Relaxed structures: In0.8125Ga0.1875As/Hg0.0625Zn0.125Mg0.8125Se on In0.8125Ga0.1875As(110)

Each layer is strained to the substrate's lattice, and an alloy is one quasirandom cell.

Bulk In0.8125Ga0.1875As, strained in its (110) plane (16 As, 3 Ga and 13 In atoms), relaxed in r2SCAN+rVV10:
32
Lattice="8.4924 0 0 0 12.01 0 0 0 8.4916" pbc="T T T"
In 4.263 0.024 1.042
In 8.473 0.029 1.036
As 6.353 4.387 0.96
In 4.264 5.973 1.047
In 8.467 5.976 1.042
As 2.128 4.475 1.064
As 2.132 10.509 1.055
As 6.359 10.479 1.063
As 0.002 1.53 3.189
In 2.164 3.003 3.225
In 6.332 3.004 3.217
As 8.486 7.506 3.193
In 2.166 9.007 3.227
In 6.333 9.001 3.225
As 4.249 1.414 3.282
As 4.26 7.387 3.287
Ga 4.268 0.031 5.325
In 8.478 0.033 5.325
As 2.22 4.591 5.31
Ga 4.264 5.972 5.329
In 8.473 5.982 5.324
As 2.226 10.628 5.322
As 6.272 10.599 5.307
As 6.273 4.503 5.401
As 4.339 1.502 7.334
As 4.246 7.416 7.333
As 8.391 1.618 7.414
In 2.156 3.001 7.393
Ga 6.328 3.002 7.389
As 0.001 7.536 7.42
In 2.164 9.014 7.394
In 6.33 9.007 7.391

Bulk Hg0.0625Zn0.125Mg0.8125Se, strained in its (110) plane (1 Hg, 13 Mg, 16 Se and 2 Zn atoms), relaxed in r2SCAN+rVV10:
32
Lattice="8.4924 0 0 0 12.01 0 0 0 8.2479" pbc="T T T"
Se 2.06 4.583 1.04
Se 6.435 4.614 1.022
Zn 0.022 6.026 1.009
Mg 4.23 6.019 1.029
Se 2.201 10.398 0.968
Se 6.298 10.466 1.033
Hg 0.031 11.954 1.018
Mg 4.237 12.005 1.024
Se 8.484 7.458 3.037
Se 4.237 1.529 3.089
Mg 2.111 3.016 3.092
Mg 6.368 3.034 3.078
Se 4.246 7.512 3.105
Mg 2.107 8.938 3.093
Mg 6.376 8.959 3.095
Se 8.487 1.553 3.164
Se 2.123 4.529 5.16
Se 6.349 4.551 5.162
Mg 0.002 5.984 5.157
Mg 4.22 6.011 5.173
Se 2.121 10.445 5.205
Se 6.372 10.497 5.157
Mg 0.006 11.949 5.165
Mg 4.241 11.981 5.161
Se 8.491 1.573 7.145
Se 4.244 1.542 7.221
Mg 2.121 3.027 7.236
Mg 6.369 3.032 7.233
Se 4.194 7.565 7.218
Zn 2.128 8.955 7.201
Mg 6.395 8.958 7.219
Se 0.076 7.515 7.26

A superlattice of the two layers (32 As, 6 Ga, 2 Hg, 26 In, 26 Mg, 32 Se and 4 Zn atoms), relaxed in r2SCAN:
128
Lattice="8.4924 0 0 0 12.01 0 0 0 33.4791" pbc="T T T"
As 2.134 4.493 0.965
As 6.371 4.517 0.991
As 2.133 10.433 0.967
As 6.373 10.464 0.976
In 0.021 6.011 1.15
In 4.238 6.003 1.175
In 4.252 11.949 1.162
In 0.007 11.956 1.159
As 0.009 1.619 3.172
In 2.171 3.111 3.179
In 6.335 3.112 3.207
As 0 7.612 3.229
In 2.173 9.095 3.237
In 6.335 9.108 3.206
As 4.25 1.498 3.282
As 4.264 7.489 3.341
Ga 4.273 0.123 5.337
In 8.475 0.127 5.318
As 2.223 4.658 5.306
In 8.473 6.052 5.339
As 2.226 10.723 5.328
As 6.274 10.682 5.314
As 6.273 4.571 5.421
Ga 4.266 6.047 5.355
As 4.245 7.497 7.348
As 4.34 1.586 7.353
As 8.389 1.702 7.412
In 2.154 3.083 7.4
Ga 6.328 3.086 7.41
As 0.003 7.607 7.439
In 2.161 9.095 7.397
In 6.334 9.084 7.398
In 4.262 0.097 9.546
In 8.473 0.105 9.515
As 6.353 4.47 9.474
As 2.128 4.552 9.57
In 4.261 6.055 9.551
In 8.469 6.061 9.569
As 2.129 10.585 9.558
As 6.36 10.556 9.565
As 0.002 1.593 11.674
In 2.162 3.073 11.73
In 6.332 3.071 11.719
As 8.486 7.59 11.728
In 2.163 9.1 11.743
In 6.336 9.093 11.74
As 4.247 1.477 11.794
As 4.26 7.485 11.773
In 8.478 0.086 13.803
As 2.224 4.695 13.798
Ga 4.259 6.096 13.82
Ga 4.269 0.133 13.867
As 6.264 4.61 13.876
In 8.472 6.086 13.881
As 2.23 10.694 13.87
As 6.266 10.663 13.855
As 8.396 1.764 15.815
In 2.204 3.06 15.834
Ga 6.292 3.067 15.807
As 4.353 1.53 15.914
As 4.239 7.394 15.89
In 2.163 8.982 15.872
In 6.319 8.971 15.867
As 8.488 7.516 16.065
Hg 8.464 0.158 17.795
Se 6.421 4.441 17.926
Mg 4.251 5.903 18.002
Zn 8.467 5.979 17.962
Mg 4.258 11.984 18.018
Se 2.046 4.527 18.068
Se 2.147 10.495 18.073
Se 6.323 10.458 18.069
Se 8.475 7.371 20.037
Se 4.236 1.469 20.102
Mg 2.097 2.916 20.098
Mg 6.381 2.919 20.059
Se 4.238 7.438 20.053
Mg 2.092 8.873 20.081
Mg 6.376 8.87 20.077
Se 8.486 1.471 20.188
Se 2.131 4.467 22.136
Se 6.353 4.489 22.106
Mg 4.227 5.946 22.134
Se 6.361 10.418 22.129
Mg 0.011 5.915 22.157
Se 2.116 10.36 22.198
Mg 0.002 11.86 22.161
Mg 4.229 11.894 22.151
Se 8.487 1.496 24.128
Se 4.243 1.469 24.191
Mg 2.118 2.945 24.193
Mg 6.366 2.957 24.174
Se 0.063 7.451 24.242
Se 4.191 7.484 24.191
Zn 2.123 8.883 24.196
Mg 6.375 8.887 24.187
Se 2.065 4.507 26.24
Se 6.432 4.53 26.223
Zn 0.02 5.947 26.227
Mg 4.234 5.939 26.245
Se 2.203 10.334 26.203
Se 6.291 10.392 26.246
Mg 4.237 11.936 26.237
Hg 0.025 11.889 26.261
Se 0 7.386 28.247
Se 4.244 1.463 28.304
Mg 2.122 2.946 28.283
Mg 6.369 2.966 28.284
Se 4.251 7.415 28.341
Mg 2.122 8.856 28.307
Mg 6.374 8.866 28.289
Se 0 1.498 28.406
Se 6.373 10.433 30.32
Se 2.131 4.45 30.356
Se 6.368 4.478 30.373
Mg 0.021 5.913 30.358
Mg 4.232 5.924 30.424
Se 2.129 10.386 30.387
Mg 0.014 11.865 30.378
Mg 4.241 11.886 30.352
Se 0.002 1.446 32.406
Se 4.254 1.452 32.408
Mg 2.125 2.916 32.402
Mg 6.377 2.933 32.42
Se 0.08 7.528 32.388
Se 4.179 7.547 32.442
Mg 6.38 8.925 32.391
Zn 2.123 9.003 32.47
